Relaxed structures from a DFT study of these cases:
- a Ga vacancy with added H near the interface of amorphous SiO2 on amorphous InGaZnO4 (model 2)
- a Ga vacancy near the interface of amorphous SiO2 on amorphous InGaZnO4 (model 2)

They can include metastable forms and reference structures, such as a clean host or a free molecule. Learned potentials proposed many of the starting structures, and made any amorphous part.

A periodic cell (Ga19HIn20O150Si35Zn20, net moment 2 μB), relaxed in r2SCAN:
245
Lattice="11 0 0 0 11 0 0 0 26.7144" pbc="T T T"
In 8.367 5.788 0.113
In 10.969 9.041 0.104
O 3.485 9.088 0.128
O 6.973 1.471 0.161
Zn 9.011 1.181 0.256
O 7.222 3.97 0.589
Zn 10.711 3.537 0.668
O 6.668 6.919 0.751
O 6.779 9.497 0.933
Zn 5.875 0.189 0.964
Ga 2.525 10.535 1.114
O 9.709 10.565 1.056
Zn 2.657 7.585 1.252
O 9.708 7.836 1.345
O 3.917 6.242 1.71
O 4.218 0.051 1.796
O 9.521 2.411 1.822
Zn 2.359 2.558 1.758
O 1.437 9.184 1.838
O 1.001 4.061 2.091
O 9.05 5.335 2.133
O 1.617 0.859 2.193
In 8.448 9.241 2.317
Zn 10.667 6.567 2.399
Zn 10.555 0.747 2.48
In 7.879 3.43 2.627
In 5.694 6.627 2.6
O 3.544 3.336 2.994
O 1.452 6.838 2.981
In 2.797 5.239 3.214
O 6.585 2.001 3.409
O 7.434 7.629 3.467
Ga 4.553 10.257 3.457
O 8.939 10.837 3.613
O 6.722 5.048 3.678
Ga 1.616 8.592 3.665
O 3.524 8.753 3.724
O 6.354 10.186 3.78
In 0.04 3.604 3.881
Ga 8.449 5.967 3.88
Zn 4.795 2.398 4.083
Zn 1.907 0.836 4.294
O 0.137 1.618 4.285
O 4.419 6.237 4.423
O 3.843 0.61 4.494
Ga 7.313 0.677 4.501
O 9.109 4.032 4.463
O 10.022 6.729 4.455
O 0.869 10.007 4.645
O 1.528 4.627 5.144
Zn 6.832 8.655 5.114
Zn 10.08 0.091 5.215
Ga 5.694 5.123 5.369
Ga 3.703 7.681 5.472
O 1.791 7.786 5.575
O 4.528 3.639 5.685
O 8.618 1.281 5.759
O 5.002 8.973 6.012
In 0.184 6.311 6.134
O 6.67 6.699 6.108
O 8.225 9.552 6.116
O 6.145 1.026 6.186
O 2.392 1.808 6.285
Ga 2.75 3.637 6.255
In 4.28 0.081 6.52
In 8.99 3.209 6.52
O 6.974 4.173 6.467
Ga 1.091 9.45 6.492
O 3.999 6.564 7.012
O 0.002 10.963 6.958
O 9.486 5.241 7.136
Ga 7.703 5.752 7.347
O 2.655 9.971 7.299
Zn 7.691 0.344 7.375
Zn 6.007 2.713 7.381
O 10.887 2.913 7.432
O 10.792 8.309 7.4
Ga 0.989 1.427 7.455
Zn 5.583 7.669 7.475
Ga 8.976 8.789 7.57
O 2.687 4.193 8.023
O 1.012 6.095 8.079
O 7.876 2.227 8.234
Ga 2.943 6.108 8.434
O 8.211 7.332 8.413
O 4.863 0.205 8.526
Zn 0.458 4.319 8.624
O 8.289 10.051 8.792
O 1.792 1.463 9.131
O 7.084 5.203 9.072
In 3.65 9.53 9.143
O 5.139 3.023 9.153
Ga 0.578 7.753 9.155
O 5.392 8.345 9.178
O 2.451 7.774 9.303
Zn 3.054 3.01 9.52
Ga 8.718 5.977 9.84
Ga 8.504 2.567 9.917
Ga 5.587 4.649 9.979
O 4.08 5.748 9.959
O 0.377 9.455 10.043
Zn 9.747 10.466 10.035
O 9.888 1.38 10.168
O 10.379 6.843 10.231
In 7.07 8.732 10.278
In 5.197 1.131 10.355
O 9.191 4.226 10.439
Ga 0.597 1.938 10.456
O 0.939 3.75 10.465
O 3.521 10.636 10.946
O 7.265 1.921 11.231
O 7.966 6.982 11.196
O 6.095 10.398 11.228
O 3.809 2.497 11.359
Ga 3.829 6.859 11.498
O 8.738 9.56 11.529
In 1.617 9.996 11.619
Zn 10.691 4.567 11.75
H 3.155 1.941 11.814
O 5.912 4.623 11.819
O 1.04 1.067 11.993
O 5.439 7.742 12.083
O 2.843 8.28 12.105
In 9.852 7.822 12.192
In 7.593 0.087 12.468
Zn 7.184 3.269 12.633
O 3.088 5.551 12.594
In 4.449 9.616 12.696
O 10.975 6.133 12.786
In 6.897 6.322 12.849
O 0.315 9.071 13.162
In 4.345 4.141 13.381
O 8.242 4.65 13.47
O 10.509 3.465 13.601
Zn 1.612 6.145 13.664
O 2.471 10.457 13.688
O 8.967 0.729 13.789
In 0.874 1.899 13.842
O 5.761 2.595 13.834
O 8.463 7.416 13.83
O 5.775 10.937 13.816
O 2.781 2.905 14.096
O 5.493 5.854 14.331
Si 1.183 9.757 14.365
Si 9.338 4.11 14.563
Si 5.558 1.258 14.782
O 0.178 10.989 14.896
Si 9.52 10.948 15.079
O 8.882 9.491 15.244
O 4.009 7.959 15.279
Si 8.188 8.039 15.294
O 8.517 3.031 15.441
O 4.108 1.282 15.459
O 2.01 6.268 15.47
Si 5.308 6.992 15.484
O 6.565 8.027 15.451
O 1.509 8.85 15.633
O 1.405 2.581 15.749
O 9.909 5.138 15.701
Si 3.093 2.538 15.84
O 6.693 1.246 15.944
O 4.014 3.928 16.041
Si 2.553 7.66 16.019
O 9.236 0.744 16.446
Si 8.085 1.877 16.473
O 8.78 7.268 16.569
O 5.176 6.178 16.87
Si 9.42 5.875 17.079
Si 4.688 4.692 17.313
O 2.903 2.117 17.44
O 2.786 7.765 17.603
O 5.962 3.881 17.861
O 8.313 5.02 17.888
O 8.033 2.404 17.992
O 10.57 6.238 18.156
O 0.657 0.852 18.355
Si 7.436 3.815 18.51
O 3.668 4.847 18.55
Si 1.932 1.865 18.665
Si 2.687 8 19.188
O 1.294 3.232 19.254
O 9.868 9.838 19.279
Si 10.846 0.126 19.56
O 3.107 9.509 19.574
Si 10.924 6.63 19.697
O 1.197 7.616 19.673
O 2.9 1.168 19.773
O 3.693 7.037 19.989
O 7.417 3.845 20.129
Si 3.843 5.439 20.051
O 9.919 1.194 20.377
O 0.197 5.253 20.526
O 9.77 7.497 20.461
Si 2.604 10.749 20.481
Si 1.277 4.041 20.649
Si 9.327 9.044 20.629
O 1.004 10.618 20.59
O 5.298 5.209 20.654
O 2.719 4.717 20.958
O 7.734 9.082 20.997
Si 6.511 4.432 21.348
Si 9.409 0.639 21.818
O 1.005 2.945 21.817
O 7.787 0.571 21.933
O 9.863 10.034 21.86
O 3.237 10.789 21.947
Si 7.245 10.046 22.238
O 5.869 3.249 22.255
O 7.338 5.46 22.261
O 5.647 9.929 22.305
O 10.05 1.575 22.964
Si 4.415 10.684 23.021
Si 0.477 2.318 23.199
O 9.598 4.983 23.447
O 8.8 7.406 23.396
O 4.966 1.114 23.53
Si 8.238 5.879 23.536
Si 5.335 2.673 23.649
O 7.832 9.742 23.73
O 1.38 1.254 24.055
O 3.958 3.385 24.204
O 0.481 3.511 24.279
O 0.906 6.04 24.321
O 3.833 9.896 24.3
Si 8.849 8.671 24.408
Si 10.758 4.914 24.542
O 6.483 2.917 24.783
O 3.204 7.353 24.829
O 7.528 5.654 24.944
O 10.283 9.182 24.883
Si 2.037 6.393 25.422
Si 3.971 8.689 25.356
O 5.561 8.384 25.467
Si 1.187 1.299 25.678
Si 3.453 3.54 25.732
O 8.137 8.193 25.819
O 2.733 4.972 25.935
O 10.213 4.926 26.096
O 10.769 1.861 26.233
O 2.372 2.38 26.285
O 1.494 10.836 26.293
Si 6.361 2.942 26.4
O 1.288 7.167 26.63
Si 6.71 8.272 26.567
O 4.751 3.194 26.69

A periodic cell (Ga19HIn20O150Si35Zn20, charge +2, net moment 2 μB), relaxed in r2SCAN:
245
Lattice="11 0 0 0 11 0 0 0 26.7144" pbc="T T T"
In 8.355 5.904 0.049
In 10.944 9.132 0.037
O 3.437 9.194 0.026
Zn 9.011 1.273 0.236
O 6.971 1.571 0.222
Zn 10.747 3.626 0.534
O 7.193 4.07 0.557
O 6.605 6.993 0.692
Zn 5.839 0.241 0.891
O 6.745 9.566 0.884
O 9.696 10.657 1.022
Ga 2.498 10.597 1.083
Zn 2.651 7.669 1.168
O 9.681 7.936 1.27
Zn 2.415 2.573 1.696
O 3.91 6.338 1.654
O 4.192 0.132 1.759
O 9.602 2.537 1.827
O 1.44 9.232 1.812
O 1.091 4.133 1.912
O 9.061 5.447 2.04
O 1.597 0.915 2.188
Zn 10.685 6.698 2.296
In 8.43 9.344 2.251
Zn 10.546 0.775 2.464
In 7.878 3.526 2.539
In 5.681 6.72 2.563
O 3.531 3.367 2.995
O 1.444 6.888 2.97
In 2.803 5.29 3.102
O 6.638 2.118 3.447
O 7.417 7.731 3.424
Ga 4.549 10.338 3.413
In 0.038 3.605 3.592
O 6.758 5.138 3.632
Ga 1.646 8.662 3.63
O 8.915 10.879 3.615
O 3.559 8.81 3.689
Ga 8.47 6.097 3.771
O 6.344 10.28 3.761
Zn 4.819 2.438 4.028
Zn 1.882 0.885 4.289
O 0.123 1.71 4.308
O 9.181 4.157 4.297
O 4.432 6.259 4.389
O 10.015 6.896 4.359
O 3.826 0.673 4.491
Ga 7.348 0.744 4.473
O 0.904 10.066 4.648
O 1.528 4.63 5.003
Zn 6.895 8.754 5.075
Zn 10.101 0.144 5.192
Ga 5.753 5.162 5.313
Ga 3.74 7.718 5.424
O 1.826 7.856 5.512
O 4.606 3.659 5.662
O 8.62 1.365 5.785
In 0.321 6.353 5.871
O 5.058 8.998 5.957
Ga 2.756 3.664 6.102
O 6.71 6.684 6.105
O 6.151 0.975 6.221
In 9.093 3.313 6.219
O 8.249 9.556 6.226
O 2.309 1.863 6.35
O 7.105 4.158 6.439
In 4.311 0.01 6.452
Ga 1.071 9.5 6.495
O 9.585 5.326 6.926
O 10.998 0.011 6.982
O 4.053 6.669 7.002
Zn 6.081 2.717 7.23
Zn 7.834 0.281 7.307
Ga 7.79 5.776 7.326
O 2.69 9.882 7.28
Zn 5.658 7.719 7.437
Ga 0.835 1.549 7.489
O 10.853 8.371 7.528
O 10.672 2.983 7.61
Ga 9.013 8.765 7.678
O 1.217 6.144 7.808
O 2.832 4.093 7.895
Ga 3.029 5.935 8.304
Zn 10.95 4.717 8.389
O 8.237 7.281 8.444
O 4.453 0.543 8.541
O 7.585 1.859 8.551
Zn 3.395 2.382 8.707
O 8.299 9.99 8.925
O 7.183 5.104 9.04
O 5.452 8.649 9.025
O 1.726 1.536 9.145
O 5.203 3.034 9.149
In 3.594 9.574 9.121
Ga 0.579 7.535 9.151
O 2.473 7.646 9.585
O 10.534 6.104 9.746
O 4.168 5.738 9.832
In 5.98 1.13 9.851
Ga 8.686 5.875 9.928
O 10.048 1.307 10.028
Ga 8.651 2.479 9.966
Ga 5.649 4.638 9.979
Zn 9.692 10.43 10.235
In 6.989 8.78 10.383
O 10.979 8.886 10.474
Ga 0.713 1.839 10.618
O 9.17 4.116 10.6
O 3.286 10.297 10.995
Ga 3.66 6.942 11.167
O 8.04 7.02 11.228
O 5.983 10.547 11.243
O 7.418 1.943 11.292
O 4.002 2.331 11.546
O 1.026 3.31 11.686
In 1.48 9.695 11.724
O 8.546 9.677 11.714
O 5.976 4.697 11.783
O 5.337 7.771 11.843
O 0.769 0.651 12.043
H 2.429 4.604 11.961
Zn 10.531 4.564 11.977
O 3.625 1.623 12.448
O 2.895 5.376 12.361
O 2.741 7.992 12.403
In 9.653 8.007 12.368
In 7.407 0.24 12.669
Zn 7.012 3.325 12.691
O 10.779 6.313 12.661
In 4.386 9.6 12.689
In 6.766 6.35 12.844
Zn 1.358 6.984 13.385
In 0.774 2.088 13.53
O 0.374 8.935 13.485
O 6.191 1.927 13.715
O 8.026 4.712 13.683
O 9.014 0.678 13.838
O 10.279 3.452 13.836
O 2.571 10.349 13.785
O 8.222 7.537 13.925
O 5.725 10.489 14.09
In 3.486 5.075 14.317
O 5.262 6.264 14.417
O 2.441 3.097 14.498
Si 1.255 9.858 14.546
Si 9.1 4.093 14.755
O 0.282 0.139 14.943
Si 5.692 0.936 14.884
Si 9.611 10.991 15.139
O 2.182 6.493 15.17
Si 8.207 8.125 15.439
O 9.083 9.48 15.367
O 4.221 1.334 15.464
O 8.224 3.036 15.61
Si 5.351 7.249 15.749
O 4.055 8.213 15.736
Si 3.246 2.543 15.814
O 6.616 8.221 15.782
O 9.816 5.059 15.861
O 1.514 8.974 15.869
O 4.123 3.96 16.118
O 6.693 0.977 16.165
Si 2.545 7.768 16.16
O 9.299 0.801 16.489
Si 8.033 1.788 16.61
O 8.793 7.248 16.644
O 2.248 2.201 16.991
O 5.276 6.192 16.978
Si 9.386 5.862 17.212
Si 4.808 4.725 17.454
O 2.534 7.46 17.72
O 6.006 3.818 17.952
O 8.036 2.322 18.13
O 8.302 5.008 18.05
O 10.572 6.235 18.24
O 0.422 0.834 18.27
Si 1.691 1.837 18.467
Si 7.483 3.75 18.638
O 3.671 4.804 18.567
O 1.232 3.206 19.183
O 2.854 1.074 19.311
Si 2.579 7.906 19.284
O 9.81 9.768 19.297
Si 10.735 0.095 19.544
O 3.038 9.434 19.495
Si 10.859 6.587 19.809
O 1.126 7.584 19.884
O 3.637 6.974 20.049
Si 3.803 5.379 20.099
O 7.433 3.786 20.241
Si 2.587 10.783 20.281
O 9.833 1.168 20.366
O 9.678 7.444 20.526
O 0.995 10.687 20.494
Si 1.218 3.96 20.621
O 5.276 5.144 20.633
O 0.135 5.171 20.568
Si 9.263 9.006 20.666
O 2.667 4.619 20.939
O 7.671 9.072 21.004
Si 6.485 4.421 21.398
O 0.969 2.817 21.735
O 3.283 10.996 21.709
Si 9.342 0.627 21.819
O 7.722 0.573 21.907
O 9.826 10.028 21.857
O 5.569 9.947 22.238
Si 7.163 10.057 22.217
O 5.833 3.241 22.283
O 7.262 5.518 22.259
Si 4.331 10.735 22.905
O 9.99 1.567 22.957
Si 0.425 2.301 23.159
O 9.565 5.049 23.364
O 8.763 7.462 23.363
O 4.898 1.111 23.538
Si 8.204 5.936 23.503
Si 5.288 2.665 23.667
O 7.746 9.777 23.711
O 1.344 1.269 24.029
O 3.675 9.879 24.109
O 3.921 3.409 24.196
O 0.45 3.557 24.164
O 0.896 6.085 24.256
Si 10.736 4.965 24.447
Si 8.796 8.729 24.372
O 6.438 2.912 24.794
O 3.197 7.371 24.808
O 10.222 9.267 24.835
O 7.501 5.69 24.909
Si 3.913 8.762 25.255
Si 2.004 6.433 25.382
O 5.517 8.529 25.394
Si 1.149 1.341 25.645
Si 3.417 3.586 25.717
O 8.088 8.231 25.78
O 2.678 5.006 25.913
O 10.186 4.991 25.999
O 10.733 1.937 26.165
O 2.349 2.403 26.256
O 1.425 10.887 26.288
Si 6.328 3.014 26.405
Si 6.651 8.348 26.508
O 1.254 7.226 26.583
O 4.712 3.258 26.693

A periodic cell (Ga19HIn20O150Si35Zn20, charge +2, net moment 2 μB), relaxed in r2SCAN:
245
Lattice="11 0 0 0 11 0 0 0 26.7144" pbc="T T T"
In 8.335 5.893 0.034
In 10.935 9.141 0.037
O 3.437 9.202 0.028
Zn 8.996 1.282 0.234
O 6.958 1.565 0.221
Zn 10.737 3.631 0.538
O 7.186 4.064 0.549
O 6.597 6.991 0.689
Zn 5.826 0.235 0.892
O 6.741 9.566 0.879
O 9.685 10.668 1.016
Ga 2.491 10.604 1.079
Zn 2.64 7.679 1.168
O 9.678 7.956 1.277
Zn 2.411 2.588 1.692
O 3.901 6.351 1.651
O 4.177 0.151 1.759
O 9.59 2.544 1.828
O 1.434 9.242 1.808
O 1.079 4.145 1.911
O 9.044 5.461 2.027
O 1.577 0.931 2.176
Zn 10.68 6.702 2.281
In 8.427 9.361 2.252
Zn 10.529 0.791 2.46
In 7.87 3.544 2.54
In 5.667 6.743 2.561
O 3.537 3.389 2.971
O 1.434 6.899 2.973
In 2.8 5.305 3.107
O 7.4 7.759 3.419
Ga 4.533 10.369 3.421
O 6.621 2.15 3.455
In 0.041 3.621 3.6
O 6.749 5.163 3.632
Ga 1.635 8.677 3.627
O 8.908 10.909 3.609
O 3.549 8.837 3.684
Ga 8.454 6.121 3.756
O 6.33 10.314 3.756
Zn 4.801 2.474 4.045
Zn 1.873 0.886 4.245
O 0.139 1.734 4.333
O 9.179 4.176 4.288
O 9.996 6.925 4.335
O 4.424 6.293 4.386
O 3.801 0.706 4.494
Ga 7.335 0.772 4.468
O 0.882 10.088 4.631
O 1.529 4.652 4.999
Zn 6.868 8.78 5.068
Zn 10.091 0.175 5.191
Ga 5.741 5.196 5.315
Ga 3.729 7.75 5.427
O 1.816 7.89 5.502
O 4.588 3.706 5.664
O 8.605 1.389 5.781
In 0.302 6.38 5.834
O 5.045 9.036 5.958
O 6.698 6.712 6.107
O 6.132 1.014 6.224
In 9.072 3.338 6.213
Ga 2.756 3.751 6.156
O 8.214 9.592 6.219
O 2.357 1.937 6.432
O 7.086 4.182 6.439
In 4.291 0.052 6.463
Ga 1.06 9.529 6.481
O 9.557 5.346 6.909
O 10.998 0.047 6.976
O 4.042 6.704 7
Zn 6.072 2.746 7.244
Zn 7.81 0.307 7.302
Ga 7.777 5.8 7.326
O 2.671 9.934 7.265
Zn 5.646 7.749 7.44
Ga 0.835 1.585 7.476
O 10.809 8.404 7.483
O 10.64 2.99 7.62
O 1.174 6.138 7.733
Ga 8.975 8.79 7.663
O 2.854 4.185 7.949
Ga 2.993 6.061 8.345
Zn 10.945 4.735 8.354
O 8.209 7.31 8.449
O 4.435 0.556 8.551
O 7.581 1.868 8.566
Zn 3.398 2.414 8.658
O 8.284 10.016 8.923
O 7.204 5.1 9.041
O 5.461 8.679 9.033
O 1.717 1.595 9.147
Ga 0.535 7.562 9.081
In 3.568 9.536 9.108
O 5.206 3.052 9.159
O 2.388 7.696 9.409
O 10.523 6.12 9.71
O 4.218 5.841 9.845
In 5.959 1.122 9.854
Ga 8.695 5.882 9.924
Ga 8.631 2.488 9.982
Ga 5.648 4.666 9.966
O 10.034 1.321 10.112
Zn 9.67 10.43 10.231
In 6.997 8.768 10.391
O 10.957 8.905 10.46
Ga 0.724 1.806 10.618
O 9.158 4.117 10.636
O 3.279 10.335 10.966
O 8.078 7.018 11.241
O 7.399 1.935 11.304
O 5.981 10.54 11.254
Ga 3.827 6.752 11.418
O 3.974 2.362 11.549
O 0.984 3.373 11.669
H 1.79 3.936 11.66
In 1.492 9.679 11.684
O 8.541 9.67 11.721
O 5.992 4.727 11.782
O 5.417 7.758 11.941
O 0.848 0.706 12.071
Zn 10.351 4.569 12.109
O 2.776 8.01 12.316
O 2.94 5.371 12.411
In 9.698 8.017 12.371
O 3.674 1.625 12.459
In 7.417 0.229 12.679
Zn 6.976 3.319 12.687
O 10.793 6.302 12.678
In 4.394 9.611 12.655
In 6.843 6.342 12.88
Zn 1.505 6.79 13.23
O 0.383 8.966 13.423
O 8.111 4.663 13.649
O 6.205 1.925 13.749
In 0.769 1.952 13.69
O 9.053 0.625 13.846
O 2.593 10.34 13.779
O 10.312 3.379 13.856
O 8.286 7.519 13.949
O 5.743 10.477 14.082
In 3.561 5.017 14.29
O 2.436 3.003 14.508
O 5.364 6.204 14.453
Si 1.282 9.803 14.517
Si 9.126 4.036 14.776
Si 5.71 0.908 14.899
O 0.315 0.097 14.968
O 2.225 6.425 15.147
Si 9.633 10.948 15.162
O 9.122 9.445 15.422
O 4.247 1.292 15.503
Si 8.243 8.09 15.466
O 8.22 2.998 15.612
O 4.084 8.161 15.714
Si 3.259 2.499 15.828
Si 5.391 7.213 15.762
O 6.653 8.195 15.808
O 1.53 8.903 15.823
O 9.843 4.995 15.88
O 4.135 3.922 16.108
Si 2.569 7.701 16.122
O 6.724 0.921 16.172
O 9.334 0.791 16.493
Si 8.047 1.751 16.622
O 8.823 7.194 16.657
O 2.258 2.177 17.007
O 5.292 6.163 17
Si 9.408 5.809 17.226
Si 4.816 4.692 17.45
O 2.546 7.434 17.694
O 6.01 3.777 17.948
O 8.043 2.284 18.139
O 8.31 4.962 18.051
O 0.427 0.817 18.275
O 10.587 6.18 18.257
Si 1.696 1.82 18.482
Si 7.484 3.712 18.643
O 3.672 4.764 18.558
O 1.233 3.191 19.191
O 2.856 1.056 19.324
Si 2.588 7.883 19.255
O 9.805 9.753 19.297
Si 10.739 0.072 19.546
O 3.047 9.412 19.475
Si 10.874 6.567 19.818
O 1.135 7.571 19.863
O 3.64 6.949 20.026
Si 3.811 5.356 20.083
O 7.436 3.754 20.245
Si 2.591 10.751 20.276
O 9.845 1.152 20.368
O 9.691 7.428 20.527
O 0.999 10.649 20.488
Si 1.232 3.945 20.629
O 5.29 5.132 20.607
O 0.157 5.162 20.593
Si 9.267 8.988 20.668
O 2.687 4.594 20.939
O 7.675 9.052 21.008
Si 6.488 4.41 21.39
O 0.979 2.8 21.74
O 3.281 10.962 21.705
Si 9.346 0.613 21.819
O 7.725 0.558 21.899
O 9.829 10.013 21.858
O 7.267 5.513 22.241
O 5.571 9.935 22.239
Si 7.165 10.044 22.215
O 5.824 3.244 22.283
Si 4.332 10.722 22.902
O 9.988 1.558 22.956
Si 0.422 2.293 23.161
O 9.561 5.043 23.36
O 8.762 7.456 23.36
O 4.892 1.106 23.522
Si 8.2 5.93 23.493
Si 5.277 2.66 23.663
O 7.746 9.77 23.712
O 1.338 1.264 24.035
O 3.675 9.877 24.112
O 3.91 3.401 24.193
O 0.445 3.554 24.161
O 0.889 6.083 24.257
Si 10.73 4.961 24.444
Si 8.796 8.721 24.371
O 6.427 2.902 24.791
O 3.189 7.372 24.813
O 10.22 9.26 24.833
O 7.486 5.682 24.892
Si 3.91 8.761 25.258
Si 1.996 6.433 25.385
O 5.514 8.525 25.393
Si 1.139 1.343 25.649
Si 3.408 3.585 25.714
O 8.085 8.219 25.777
O 2.671 5.005 25.911
O 10.174 4.989 25.994
O 10.724 1.941 26.166
O 2.34 2.404 26.257
O 1.415 10.888 26.287
Si 6.317 3.007 26.402
Si 6.648 8.345 26.506
O 1.244 7.226 26.586
O 4.703 3.257 26.689

A periodic cell (Ga19HIn20O150Si35Zn20, charge +1, net moment 1 μB), relaxed in r2SCAN:
245
Lattice="11 0 0 0 11 0 0 0 26.7144" pbc="T T T"
O 3.462 9.141 0.046
In 8.345 5.822 0.081
In 10.964 9.075 0.064
Zn 8.997 1.221 0.247
O 6.957 1.492 0.21
Zn 10.702 3.577 0.627
O 7.21 3.991 0.567
O 6.619 6.939 0.709
O 6.754 9.511 0.913
Zn 5.846 0.19 0.963
O 9.708 10.6 1
Ga 2.519 10.553 1.078
Zn 2.655 7.619 1.197
O 9.713 7.876 1.311
Zn 2.344 2.599 1.725
O 3.922 6.301 1.696
O 4.19 0.074 1.808
O 9.535 2.464 1.833
O 1.454 9.201 1.816
O 1.004 4.11 2.03
O 1.582 0.89 2.132
O 9.041 5.391 2.095
In 8.464 9.299 2.266
Zn 10.676 6.619 2.363
Zn 10.531 0.775 2.454
In 7.874 3.499 2.611
In 5.694 6.714 2.592
O 3.491 3.355 3.016
O 1.456 6.866 2.967
In 2.812 5.287 3.186
O 6.585 2.093 3.447
O 7.437 7.715 3.441
Ga 4.549 10.33 3.49
Ga 1.63 8.614 3.644
O 8.944 10.892 3.567
O 6.736 5.133 3.663
O 3.534 8.811 3.731
In 0.034 3.64 3.803
Ga 8.464 6.052 3.843
O 6.351 10.288 3.796
Zn 1.912 0.795 4.141
Zn 4.791 2.464 4.094
O 0.228 1.689 4.336
O 9.131 4.111 4.425
O 4.419 6.302 4.421
O 10.031 6.82 4.423
O 3.809 0.681 4.534
Ga 7.383 0.747 4.452
O 0.909 10.04 4.624
O 1.498 4.681 5.12
Zn 6.88 8.744 5.106
Zn 10.101 0.173 5.187
Ga 5.719 5.2 5.351
Ga 3.726 7.761 5.462
O 1.801 7.823 5.571
O 8.63 1.407 5.714
O 4.524 3.739 5.653
O 5.03 9.067 5.98
In 0.194 6.399 6.123
O 6.666 6.79 6.102
O 8.275 9.645 6.121
Ga 2.743 3.738 6.178
O 6.139 1.063 6.339
In 4.308 0.1 6.548
In 9.032 3.322 6.477
O 6.993 4.256 6.455
Ga 1.113 9.51 6.472
O 2.55 1.907 6.592
O 0.03 0.018 6.96
O 4.023 6.721 7.041
O 9.523 5.359 7.069
Zn 7.826 0.45 7.323
Ga 7.737 5.855 7.311
O 2.692 9.943 7.32
Zn 6.152 2.764 7.423
O 10.848 8.381 7.434
Ga 0.934 1.496 7.479
O 10.901 3.015 7.488
Zn 5.619 7.806 7.491
Ga 9.037 8.891 7.573
O 2.69 4.231 7.988
O 1.077 6.215 8.149
O 8.007 2.351 8.227
Ga 2.995 6.129 8.409
O 8.204 7.456 8.372
Zn 3.4 2.422 8.604
Zn 0.623 4.387 8.604
O 4.448 0.606 8.68
O 8.411 10.2 8.796
O 7.143 5.296 9.024
O 5.475 8.799 9.055
O 1.725 1.571 9.189
O 5.205 3.066 9.212
Ga 0.627 7.862 9.224
In 3.569 9.669 9.22
O 2.546 7.771 9.57
O 4.177 5.842 9.842
Ga 8.687 6.193 9.843
Ga 8.571 2.774 9.914
Ga 5.639 4.739 9.939
O 0.551 9.647 9.993
Zn 9.901 10.662 9.986
O 9.973 1.602 10.288
O 10.319 7.11 10.265
In 7.114 9.02 10.271
O 9.265 4.443 10.41
In 5.295 1.222 10.529
Ga 0.716 2.078 10.595
O 0.931 3.97 10.73
H 1.762 4.335 11.136
O 3.558 10.583 11.12
O 7.317 2.106 11.156
O 7.864 7.221 11.177
Ga 3.603 6.958 11.273
O 6.186 10.557 11.447
O 8.842 9.822 11.51
O 6.07 4.79 11.7
In 1.6 10.092 11.744
O 3.952 2.522 11.88
Zn 10.387 4.773 11.968
O 5.191 7.774 11.979
O 1.061 1.144 12.104
O 2.717 5.535 12.224
In 9.683 8.008 12.25
O 2.599 8.211 12.314
In 7.832 0.419 12.468
Zn 6.819 3.345 12.743
In 6.71 6.442 12.789
In 4.415 9.563 12.848
O 4.523 3.152 12.885
O 10.685 6.343 12.95
Zn 1.465 6.842 13.194
O 0.226 9.25 13.266
O 7.976 4.727 13.646
O 6.55 1.642 13.677
O 10.271 3.523 13.658
O 9.405 0.741 13.84
O 8.188 7.617 13.818
O 2.51 10.414 13.841
In 0.482 1.87 13.901
In 3.48 4.84 13.995
O 5.656 10.323 14.302
O 5.276 6.071 14.371
Si 1.2 9.758 14.483
O 2.203 2.925 14.56
Si 9.091 4.116 14.656
Si 5.782 0.819 14.866
O 2.227 6.225 15.057
Si 9.65 10.94 15.228
O 0.331 10.987 15.214
O 4.32 1.421 15.259
O 8.879 9.552 15.322
Si 8.14 8.107 15.354
O 8.308 2.966 15.491
O 3.995 8.072 15.571
O 1.395 8.638 15.609
Si 3.215 2.458 15.746
Si 5.287 7.091 15.657
O 9.801 5.015 15.816
O 6.572 8.037 15.759
O 4.023 3.899 16.04
Si 2.509 7.528 15.99
O 6.701 0.996 16.21
O 9.299 0.799 16.528
O 8.886 7.285 16.513
Si 8.047 1.817 16.588
O 2.38 1.997 17.017
O 5.147 6.123 16.95
Si 9.354 5.872 17.124
Si 4.714 4.632 17.364
O 2.48 7.379 17.586
O 5.961 3.77 17.857
O 8.175 5.11 17.934
O 8.091 2.43 18.074
O 10.516 6.169 18.2
O 0.474 0.726 18.276
Si 1.754 1.724 18.475
Si 7.429 3.819 18.557
O 3.643 4.659 18.55
Si 2.558 7.812 19.147
O 1.264 3.099 19.164
O 9.818 9.692 19.297
O 2.884 0.981 19.375
O 3.006 9.342 19.396
Si 10.764 0.005 19.546
Si 10.844 6.503 19.76
O 1.125 7.479 19.796
O 3.634 6.899 19.908
Si 3.781 5.308 20.046
O 7.398 3.849 20.165
Si 2.598 10.649 20.272
O 9.867 1.091 20.358
O 0.107 5.074 20.501
O 9.697 7.369 20.524
O 1.007 10.571 20.504
Si 1.212 3.883 20.587
O 5.229 5.117 20.663
Si 9.282 8.93 20.671
O 2.635 4.589 20.914
O 7.694 8.994 21.024
Si 6.474 4.412 21.379
O 0.97 2.766 21.731
O 3.302 10.804 21.701
Si 9.368 0.558 21.812
O 7.747 0.503 21.895
O 9.847 9.957 21.857
Si 7.201 9.99 22.236
O 5.872 3.207 22.272
O 7.264 5.486 22.261
O 5.61 9.866 22.277
O 10.004 1.505 22.949
Si 4.357 10.657 22.907
Si 0.432 2.255 23.161
O 9.558 5.001 23.396
O 8.761 7.413 23.381
O 4.894 1.075 23.465
Si 8.197 5.889 23.521
Si 5.304 2.62 23.648
O 7.796 9.74 23.731
O 1.349 1.233 24.042
O 3.715 9.846 24.146
O 3.94 3.359 24.194
O 0.442 3.508 24.165
O 0.892 6.029 24.285
Si 8.824 8.672 24.398
Si 10.73 4.91 24.48
O 6.446 2.842 24.791
O 3.202 7.334 24.807
O 10.262 9.18 24.849
O 7.492 5.646 24.926
Si 3.935 8.71 25.276
Si 2.017 6.389 25.393
O 5.538 8.463 25.412
Si 1.156 1.309 25.663
Si 3.435 3.541 25.718
O 8.109 8.19 25.805
O 2.708 4.968 25.913
O 10.183 4.926 26.033
O 10.745 1.901 26.2
O 2.352 2.38 26.264
O 1.454 10.846 26.276
Si 6.338 2.946 26.408
Si 6.67 8.298 26.532
O 1.276 7.179 26.596
O 4.726 3.21 26.691
